Relaxed structures: Ge/Si0.1875Ge0.6875Sn0.125 on Ge(001)

Each layer is strained to the substrate's lattice, and an alloy is one quasirandom cell.

Bulk Si0.1875Ge0.6875Sn0.125, strained in its (001) plane (22 Ge, 6 Si and 4 Sn atoms), relaxed in r2SCAN+rVV10:
32
Lattice="7.9903 0 0 0 7.9903 0 0 0 11.5416" pbc="T T T"
Sn 7.975 4.022 0.726
Ge 7.975 7.95 0.713
Ge 4.007 4.117 0.833
Ge 4 7.88 0.811
Ge 5.99 7.948 2.187
Ge 1.992 7.962 2.17
Ge 2.054 4.016 2.281
Ge 5.934 4.029 2.301
Ge 1.996 1.957 3.636
Ge 5.993 1.961 3.642
Ge 2.03 6.026 3.665
Ge 5.956 6.024 3.667
Si 0.004 1.882 5.014
Ge 7.975 6.1 4.988
Ge 3.991 1.985 5.091
Si 4.008 6.011 5.058
Si 7.979 7.974 6.431
Sn 0.015 4.003 6.463
Ge 3.997 4.053 6.485
Ge 4.012 7.943 6.456
Ge 1.975 7.864 7.795
Si 2.087 4.141 7.922
Ge 6.018 7.942 7.875
Ge 5.929 4.036 8.003
Sn 1.95 1.994 9.26
Ge 6.024 1.957 9.293
Si 2.025 6.015 9.332
Si 5.976 6.025 9.364
Ge 0.009 6.068 10.677
Ge 7.902 1.908 10.803
Ge 3.996 6.018 10.79
Sn 4.063 1.995 10.932

A superlattice of the two layers (83 Ge, 8 Si and 5 Sn atoms), relaxed in r2SCAN:
96
Lattice="7.9903 0 0 0 7.9903 0 0 0 34.2624" pbc="T T T"
Ge 3.99 4.014 0.65
Ge 0.004 0.049 0.668
Ge 0.002 3.947 0.67
Ge 3.989 7.969 0.698
Ge 1.99 0.012 2.103
Ge 5.998 0.008 2.094
Ge 2.001 3.982 2.087
Ge 5.986 3.985 2.081
Ge 2.006 2.001 3.521
Ge 5.982 2 3.513
Ge 1.986 5.989 3.498
Ge 6.002 5.989 3.496
Ge 3.996 1.998 4.939
Ge 7.987 2 4.921
Ge 3.995 5.991 4.909
Ge 7.988 5.988 4.925
Ge 7.988 0 6.337
Ge 3.995 4.001 6.342
Ge 7.988 3.993 6.338
Ge 3.995 7.983 6.341
Ge 1.992 3.996 7.753
Ge 5.996 3.996 7.754
Ge 1.995 7.987 7.757
Ge 5.993 7.987 7.759
Ge 1.994 2 9.171
Ge 5.995 2 9.172
Ge 1.992 5.988 9.173
Ge 5.997 5.988 9.174
Ge -0.001 1.995 10.598
Ge 3.994 2.008 10.582
Ge 3.995 5.98 10.581
Ge 7.989 5.992 10.598
Ge 3.995 3.994 12.02
Ge 7.989 3.996 12.016
Ge 3.995 7.988 11.968
Ge 7.989 7.987 12.021
Ge 1.993 3.997 13.439
Ge 5.995 3.996 13.441
Ge 2.026 7.985 13.405
Ge 5.963 7.986 13.408
Ge 2.011 1.98 14.83
Ge 5.978 1.981 14.838
Ge 2.018 6.007 14.848
Ge 5.972 6.006 14.848
Ge 0.003 1.908 16.216
Ge 0 6.081 16.221
Ge 3.99 2.01 16.277
Ge 3.995 5.979 16.311
Ge 0.002 0.001 17.726
Ge 3.993 0.018 17.684
Sn 0.004 3.993 17.728
Ge 3.989 3.973 17.755
Ge 2.028 0.007 19.132
Ge 5.962 0.019 19.124
Ge 5.914 3.972 19.242
Ge 2.075 3.982 19.261
Ge 2 1.953 20.636
Ge 5.991 1.96 20.642
Ge 2.062 6.03 20.597
Ge 5.923 6.025 20.555
Ge 7.966 6.102 21.885
Si 0.004 1.881 21.998
Si 4.017 6.012 22.011
Ge 3.992 1.986 22.081
Sn 0.012 4.024 23.412
Ge 4.016 7.935 23.423
Si 7.975 7.956 23.377
Ge 4 4.061 23.452
Ge 1.97 7.856 24.749
Ge 6.023 7.935 24.833
Si 2.085 4.15 24.881
Ge 5.93 4.042 24.97
Sn 1.949 1.992 26.215
Ge 6.024 1.952 26.253
Si 2.026 6.019 26.294
Si 5.976 6.03 26.328
Ge 0.01 6.068 27.631
Ge 7.901 1.91 27.764
Ge 3.996 6.032 27.752
Sn 4.064 1.979 27.903
Sn 7.972 4.03 29.226
Ge 7.976 7.944 29.207
Ge 4.014 4.126 29.316
Ge 4.003 7.871 29.356
Ge 6.021 7.934 30.717
Ge 1.965 7.959 30.693
Ge 2.064 4.027 30.759
Ge 5.927 4.054 30.799
Ge 1.985 1.984 32.117
Ge 6.005 1.981 32.116
Ge 2.011 6.009 32.182
Ge 5.977 6.015 32.228
Si 0 2.001 33.502
Ge 3.995 1.97 33.533
Ge 0.01 5.991 33.589
Si 3.984 6.019 33.568
